Relaxed point defects in ZnGeO3 (R-3)

Each is one defect in a periodic cell, named by the atoms that it adds and removes. Nearby atoms may have rearranged, and its site needn't be the most stable one. Unless it was free, the lattice is the bulk crystal's, which may come from another functional.

One Zn vacancy (Ge38O114Zn37, charge -2), relaxed in r2SCAN:
189
Lattice="7.4495 10.0356 4.6172 12.4159 -1.4337 -4.6172 -4.9663 11.4693 -4.6172" pbc="T T T"
O 8.315 8.342 -8.196
O 5.551 10.132 -8.196
O 8.483 11.632 -8.196
Zn 7.481 7.39 -6.547
Zn 5.142 11.331 -6.547
Zn 9.725 11.386 -6.547
O 9.079 4.484 -5.689
O 11.449 5.607 -5.669
O 6.484 5.672 -5.688
O 4.293 7.113 -5.652
O 9.279 7.092 -5.661
O 1.615 8.786 -5.669
O 11.559 8.764 -5.653
O 3.986 9.923 -5.661
O 1.827 11.4 -5.689
O 11.711 11.381 -5.688
O 4.154 13.054 -5.688
O 9.084 13.092 -5.661
O 6.497 14.23 -5.653
O 11.443 14.223 -5.689
O 9.285 15.714 -5.669
O 6.55 8.778 -5.589
O 8.988 9.886 -5.59
O 6.81 11.443 -5.589
Ge 7.439 4.332 -4.792
Ge 2.515 12.896 -4.792
Ge 12.394 12.879 -4.792
Ge 12.413 4.288 -4.749
Ge -0.009 8.61 -4.749
Ge 4.956 8.611 -4.72
Ge 9.931 8.588 -4.72
Ge 7.463 12.908 -4.72
Ge 9.945 17.208 -4.749
Ge 4.967 5.749 -4.482
Ge 9.934 5.726 -4.473
Ge 2.475 10.039 -4.473
Ge 7.45 10.036 -4.517
Ge 12.403 10.029 -4.483
Ge 4.979 14.328 -4.483
Ge 9.94 14.342 -4.473
Ge 12.427 1.404 -4.446
Ge -2.514 10.04 -4.446
Ge 12.436 18.662 -4.446
O 8.382 0.142 -3.592
O 10.785 1.251 -3.561
O 8.096 2.953 -3.581
O 5.937 4.426 -3.576
O 3.337 5.544 -3.55
O 8.304 5.546 -3.556
O 13.396 8.719 -3.55
O -1.825 11.539 -3.561
O 3.135 11.541 -3.557
O 13.064 11.531 -3.576
O 0.993 13.017 -3.581
O 10.91 13.02 -3.556
O 3.348 14.15 -3.576
O 13.26 14.136 -3.581
O -1.584 14.174 -3.592
O 5.616 15.843 -3.55
O 15.551 15.79 -3.592
O 13.389 17.315 -3.561
O 13.073 2.941 -3.546
O 10.895 4.403 -3.547
O 13.273 5.546 -3.547
O 0.65 7.236 -3.547
O 5.58 7.224 -3.506
O 10.592 7.213 -3.535
O -1.506 8.713 -3.546
O 3.434 8.726 -3.535
O 8.422 8.714 -3.507
O 10.819 9.822 -3.506
O 0.85 9.868 -3.547
O 5.819 9.854 -3.507
O 8.108 11.539 -3.508
O 5.95 13.06 -3.506
O 8.323 14.168 -3.535
O 10.605 15.835 -3.547
O 8.425 17.323 -3.547
O 10.782 18.452 -3.546
Zn 9.917 2.829 -2.762
Zn 14.905 2.826 -2.768
Zn 4.966 2.879 -2.781
Zn -2.522 7.184 -2.768
Zn 2.483 7.162 -2.769
Zn 7.433 7.174 -2.796
Zn 12.422 7.171 -2.769
Zn -0.025 11.502 -2.762
Zn 4.98 11.48 -2.796
Zn 9.936 11.451 -2.796
Zn 14.889 11.462 -2.781
Zn 2.494 15.765 -2.781
Zn 7.444 15.773 -2.769
Zn 12.457 15.775 -2.762
Zn 9.966 20.096 -2.768
Zn 7.465 4.311 -1.864
Zn 2.485 12.885 -1.864
Zn 12.4 12.911 -1.864
Zn 4.955 -0.007 -1.847
Zn 2.492 4.305 -1.833
Zn 12.422 4.296 -1.845
Zn -0.007 8.6 -1.845
Zn 4.978 8.614 -1.84
Zn 9.917 8.606 -1.84
Zn 14.892 8.608 -1.833
Zn 7.454 12.887 -1.84
Zn 17.395 12.897 -1.847
Zn 0 17.218 -1.847
Zn 4.965 17.194 -1.833
Zn 9.935 17.211 -1.845
O 4.115 1.621 -1.083
O 6.499 2.748 -1.088
O 1.51 2.761 -1.107
O 4.338 4.241 -1.089
O 9.287 4.231 -1.064
O 1.627 5.919 -1.055
O 6.6 5.924 -1.068
O 11.566 5.916 -1.053
O 8.966 7.046 -1.057
O 3.992 7.053 -1.056
O 13.926 7.051 -1.054
O 1.824 8.53 -1.053
O 11.761 8.532 -1.056
O 16.719 8.528 -1.107
O 4.102 10.218 -1.057
O 14.024 10.239 -1.089
O 1.505 11.347 -1.064
O 11.436 11.356 -1.068
O 16.404 11.355 -1.083
O 4.314 12.827 -1.068
O 9.281 12.843 -1.056
O 14.236 12.856 -1.088
O 1.614 14.503 -1.088
O 6.596 14.521 -1.056
O 11.558 14.529 -1.064
O 3.987 15.627 -1.089
O 8.959 15.66 -1.053
O 1.83 17.131 -1.083
O 6.796 17.136 -1.054
O 4.12 18.817 -1.107
O -0.652 4.229 -1.049
O 16.529 5.923 -1.049
O 6.799 8.537 -1.042
O 9.073 10.221 -1.042
O 6.477 11.349 -1.042
O 6.472 19.955 -1.049
Ge 2.477 1.451 -0.147
Ge 4.974 5.735 -0.148
Ge 9.938 5.735 -0.138
Ge 2.481 10.031 -0.138
Ge 7.45 10.035 -0.112
Ge 12.412 10.042 -0.148
Ge 17.371 10.021 -0.147
Ge 4.963 14.329 -0.148
Ge 9.93 14.341 -0.138
Ge 2.501 18.634 -0.147
Ge 4.988 2.863 0.12
Ge 7.453 7.171 0.143
Ge 4.968 11.464 0.143
Ge 9.928 11.47 0.143
Ge 14.892 11.49 0.12
Ge 2.469 15.753 0.12
Ge 2.485 7.163 0.152
Ge 12.419 7.172 0.152
Ge 7.445 15.771 0.152
O 5.641 4.366 1.038
O 13.264 11.304 1.039
O 3.444 14.436 1.039
O 3.459 5.836 1.058
O 8.423 5.848 1.056
O 5.82 6.982 1.059
O 10.795 6.989 1.065
O 3.139 8.662 1.065
O 8.102 8.663 1.071
O 13.082 8.679 1.059
O 5.935 10.156 1.072
O 10.909 10.15 1.059
O 3.337 11.286 1.056
O 8.311 11.286 1.072
O 5.621 12.973 1.059
O 10.589 12.972 1.055
O 8.415 14.455 1.065
O 5.808 15.591 1.059
Zn 4.973 8.608 1.882
Zn 9.924 8.604 1.882
Zn 7.452 12.893 1.882
Zn 7.45 10.035 2.86
O 6.468 8.469 3.543
O 9.296 9.968 3.543
O 6.585 11.668 3.543
